Relaxed point defects in BPd6Ca2 (P4/mmm)

Each is one defect in a periodic cell, named by the atoms that it adds and removes. Nearby atoms may have rearranged, and its site needn't be the most stable one. Unless it was free, the lattice is the bulk crystal's, which may come from another functional.

One interstitial H atom (B2Ca4HPd12), relaxed in r2SCAN with the lattice free:
19
Lattice="4.2496 -4.2497 0 -8.4962 0.0031 0 21.2404 -0.0078 -8.1005" pbc="T T T"
Pd 16.926 -2.201 -8.097
Pd 14.8 -0.075 -8.097
B 16.926 -0.075 -8.069
Ca 10.551 -2.201 -6.005
Ca 14.807 -2.194 -6.015
Pd 8.425 -0.076 -5.993
Pd 12.684 -0.068 -6.03
Pd 8.429 -2.172 -4.053
Pd 12.699 -2.238 -4.053
H 3.767 -0.485 -4.053
Pd 6.329 -0.073 -4.053
Pd 10.514 -0.053 -4.053
Ca 2.054 -2.198 -2.1
Ca 6.311 -2.19 -2.09
Pd -0.071 -0.073 -2.112
Pd 4.187 -0.065 -2.076
Pd -0.066 -2.194 -0.008
Pd -2.192 -0.069 -0.008
B -0.066 -0.069 -0.037
